Relaxed structures from a DFT study of SiH3SiH2 adsorbed on Ni(111)

They can include metastable forms and reference structures, such as a clean host or a free molecule. Learned potentials proposed many of the starting structures, and made any amorphous part.

A slab (H5Ni64Si2, net moment 38.9 μB), relaxed in rev-vdW-DF2 with the first 32 atoms held:
71
Lattice="9.8909 0 0 -4.9455 8.5658 0 0 0 25" pbc="T T F"
Ni 0 0 6
Ni 2.473 0 6
Ni 4.946 0 6
Ni 7.418 0 6
Ni -1.236 2.141 6
Ni 1.236 2.141 6
Ni 3.709 2.141 6
Ni 6.182 2.141 6
Ni -2.473 4.283 6
Ni 0 4.283 6
Ni 2.473 4.283 6
Ni 4.946 4.283 6
Ni -3.709 6.424 6
Ni -1.236 6.424 6
Ni 1.236 6.424 6
Ni 3.709 6.424 6
Ni 0 1.428 8.019
Ni 2.473 1.428 8.019
Ni 4.946 1.428 8.019
Ni 7.418 1.428 8.019
Ni -1.236 3.569 8.019
Ni 1.236 3.569 8.019
Ni 3.709 3.569 8.019
Ni 6.182 3.569 8.019
Ni -2.473 5.71 8.019
Ni 0 5.71 8.019
Ni 2.473 5.71 8.019
Ni 4.946 5.71 8.019
Ni -3.709 7.852 8.019
Ni -1.236 7.852 8.019
Ni 1.236 7.852 8.019
Ni 3.709 7.852 8.019
Ni 1.242 0.713 10.019
Ni 3.717 0.712 10.032
Ni 6.195 0.708 10.04
Ni -0.005 2.845 10.045
Ni 7.43 2.847 10.04
Ni 2.471 2.852 10.031
Ni 4.954 2.851 10.029
Ni -1.231 4.991 10.031
Ni 1.241 4.994 10.03
Ni 3.712 5 10.031
Ni 6.188 4.991 10.032
Ni -2.469 7.136 10.029
Ni 0.008 7.136 10.031
Ni 2.479 7.147 10.045
Ni 4.949 7.134 10.019
Ni 8.656 0.713 10.053
Ni 1.263 2.134 12.03
Ni 3.708 2.143 12.029
Ni 6.152 2.159 12.016
Ni -2.479 4.304 12.03
Ni 0.019 4.301 12.027
Ni 2.48 4.279 12.029
Ni 4.944 4.283 12.028
Ni -3.695 6.412 12.028
Ni -1.233 6.423 12.03
Ni 1.23 6.399 12.027
Ni 3.729 6.405 12.03
Ni -4.872 8.523 12.024
Ni -2.455 8.56 12.028
Ni -0.021 8.561 12.03
Ni -1.23 2.21 12.117
Ni 2.417 8.526 12.118
H 7.152 0.036 13.682
Si 8.765 0.65 13.727
H 8.489 2.355 13.681
Si 9.251 0.373 16.002
H 0.664 1.043 16.276
H 4.408 7.477 16.274
H 8.18 0.977 16.847

A slab (H5Ni64Si2, net moment 37.8 μB), relaxed in rev-vdW-DF2 with the first 32 atoms held:
71
Lattice="9.8909 0 0 -4.9455 8.5658 0 0 0 25" pbc="T T F"
Ni 0 0 6
Ni 2.473 0 6
Ni 4.946 0 6
Ni 7.418 0 6
Ni -1.236 2.141 6
Ni 1.236 2.141 6
Ni 3.709 2.141 6
Ni 6.182 2.141 6
Ni -2.473 4.283 6
Ni 0 4.283 6
Ni 2.473 4.283 6
Ni 4.946 4.283 6
Ni -3.709 6.424 6
Ni -1.236 6.424 6
Ni 1.236 6.424 6
Ni 3.709 6.424 6
Ni 0 1.428 8.019
Ni 2.473 1.428 8.019
Ni 4.946 1.428 8.019
Ni 7.418 1.428 8.019
Ni -1.236 3.569 8.019
Ni 1.236 3.569 8.019
Ni 3.709 3.569 8.019
Ni 6.182 3.569 8.019
Ni -2.473 5.71 8.019
Ni 0 5.71 8.019
Ni 2.473 5.71 8.019
Ni 4.946 5.71 8.019
Ni -3.709 7.852 8.019
Ni -1.236 7.852 8.019
Ni 1.236 7.852 8.019
Ni 3.709 7.852 8.019
Ni 1.241 0.707 10.035
Ni 3.716 0.711 10.03
Ni 8.658 0.702 10.039
Ni 4.953 2.849 10.028
Ni 7.424 2.843 10.027
Ni 0.009 2.855 10.03
Ni 2.479 2.862 10.032
Ni -1.223 4.986 10.009
Ni 1.244 5.013 10.047
Ni 3.713 5.002 10.031
Ni 6.191 4.996 10.025
Ni -2.468 7.14 10.016
Ni 0.009 7.145 10.041
Ni 4.949 7.135 10.023
Ni 6.187 0.697 10.061
Ni 2.475 7.141 10.06
Ni 2.475 0 12.025
Ni 1.247 2.143 12.026
Ni -1.205 2.161 12.026
Ni 3.697 2.172 12.028
Ni 6.194 2.186 12.028
Ni -2.462 4.264 12.022
Ni 0.001 4.256 12.036
Ni 2.491 4.269 12.04
Ni 4.966 4.261 12.022
Ni -3.677 6.404 12.045
Ni -1.298 6.361 11.997
Ni 0.044 0.003 12.056
Ni 4.92 0.089 12.108
Ni 7.454 0.086 12.116
Ni 1.226 6.374 12.136
Ni 3.782 6.379 12.093
H 5.004 7.07 12.991
H 4.718 0.291 13.654
H 7.601 0.254 13.681
Si -0.208 7.113 13.713
Si 2.534 7.105 13.75
H -0.446 7.001 15.186
H 2.777 6.984 15.222

A slab (H5Ni64Si2, net moment 38.7 μB), relaxed in rev-vdW-DF2 with the first 32 atoms held:
71
Lattice="9.8909 0 0 -4.9455 8.5658 0 0 0 25" pbc="T T F"
Ni 0 0 6
Ni 2.473 0 6
Ni 4.946 0 6
Ni 7.418 0 6
Ni -1.236 2.141 6
Ni 1.236 2.141 6
Ni 3.709 2.141 6
Ni 6.182 2.141 6
Ni -2.473 4.283 6
Ni 0 4.283 6
Ni 2.473 4.283 6
Ni 4.946 4.283 6
Ni -3.709 6.424 6
Ni -1.236 6.424 6
Ni 1.236 6.424 6
Ni 3.709 6.424 6
Ni 0 1.428 8.019
Ni 2.473 1.428 8.019
Ni 4.946 1.428 8.019
Ni 7.418 1.428 8.019
Ni -1.236 3.569 8.019
Ni 1.236 3.569 8.019
Ni 3.709 3.569 8.019
Ni 6.182 3.569 8.019
Ni -2.473 5.71 8.019
Ni 0 5.71 8.019
Ni 2.473 5.71 8.019
Ni 4.946 5.71 8.019
Ni -3.709 7.852 8.019
Ni -1.236 7.852 8.019
Ni 1.236 7.852 8.019
Ni 3.709 7.852 8.019
Ni 1.243 0.708 10.03
Ni 3.715 0.708 10.03
Ni 6.185 0.71 10.029
Ni 8.662 0.71 10.028
Ni 7.425 2.85 10.012
Ni 0.002 2.858 10.03
Ni 2.479 2.854 10.03
Ni 4.956 2.859 10.031
Ni -1.232 5.005 10.043
Ni 1.238 4.995 10.036
Ni 3.72 4.995 10.036
Ni 6.191 5.006 10.042
Ni -2.467 7.13 10.049
Ni -0.003 7.132 10.04
Ni 2.478 7.136 10.028
Ni 4.959 7.133 10.039
Ni -0.01 0.02 12.028
Ni 2.48 0.041 12.019
Ni 4.969 0.02 12.029
Ni 7.425 0.003 12.028
Ni -1.229 2.131 12.023
Ni 1.244 2.148 12.026
Ni 3.719 2.148 12.028
Ni 6.191 2.132 12.024
Ni 7.427 4.213 12.025
Ni 0.022 4.264 12.039
Ni 2.481 4.278 12.031
Ni 4.941 4.266 12.039
Ni 1.27 6.425 12.028
Ni 3.691 6.427 12.026
Ni -1.163 6.457 12.117
Ni 6.123 6.459 12.113
Si -2.467 5.595 13.729
H -3.806 6.689 13.672
H -1.119 6.677 13.678
Si -2.488 5.097 16.018
H -1.282 4.278 16.328
H 6.162 4.323 16.309
H -2.471 6.355 16.822

A slab (H5Ni64Si2, net moment 37.6 μB), relaxed in rev-vdW-DF2 with the first 32 atoms held:
71
Lattice="9.8909 0 0 -4.9455 8.5658 0 0 0 25" pbc="T T F"
Ni 0 0 6
Ni 2.473 0 6
Ni 4.946 0 6
Ni 7.418 0 6
Ni -1.236 2.141 6
Ni 1.236 2.141 6
Ni 3.709 2.141 6
Ni 6.182 2.141 6
Ni -2.473 4.283 6
Ni 0 4.283 6
Ni 2.473 4.283 6
Ni 4.946 4.283 6
Ni -3.709 6.424 6
Ni -1.236 6.424 6
Ni 1.236 6.424 6
Ni 3.709 6.424 6
Ni 0 1.428 8.019
Ni 2.473 1.428 8.019
Ni 4.946 1.428 8.019
Ni 7.418 1.428 8.019
Ni -1.236 3.569 8.019
Ni 1.236 3.569 8.019
Ni 3.709 3.569 8.019
Ni 6.182 3.569 8.019
Ni -2.473 5.71 8.019
Ni 0 5.71 8.019
Ni 2.473 5.71 8.019
Ni 4.946 5.71 8.019
Ni -3.709 7.852 8.019
Ni -1.236 7.852 8.019
Ni 1.236 7.852 8.019
Ni 3.709 7.852 8.019
Ni 1.245 0.703 10.038
Ni 3.71 0.704 10.031
Ni 6.186 0.713 10.021
Ni 8.665 0.708 10.03
Ni 0.007 2.86 10.037
Ni 2.482 2.856 10.032
Ni 4.954 2.86 10.041
Ni 7.426 2.858 10.039
Ni -1.237 4.99 10.04
Ni 1.244 4.995 10.029
Ni 3.725 4.995 10.029
Ni 0.004 7.132 10.017
Ni 2.47 7.138 10.004
Ni 4.965 7.128 10.03
Ni 6.188 4.984 10.073
Ni -2.469 7.118 10.053
Ni 0.002 0.017 12.042
Ni 2.49 0.009 12.047
Ni 4.962 0.009 12.019
Ni 7.42 0.005 12.017
Ni -1.205 2.107 12.029
Ni 1.252 2.129 12.029
Ni 3.702 2.099 12.031
Ni 6.192 2.094 12.022
Ni 2.472 4.271 12.031
Ni 1.273 6.443 12.03
Ni 3.663 6.476 11.997
Ni 4.904 4.193 12.12
Ni 7.46 4.182 12.111
Ni 0.05 4.261 12.059
Ni -3.711 6.472 12.131
Ni -1.173 6.452 12.086
H 0.068 5.765 12.971
H 4.732 4.03 13.681
H 7.575 3.999 13.676
Si 4.765 5.757 13.729
Si -2.409 5.717 13.751
H -2.131 5.837 15.216
H 4.524 5.894 15.2
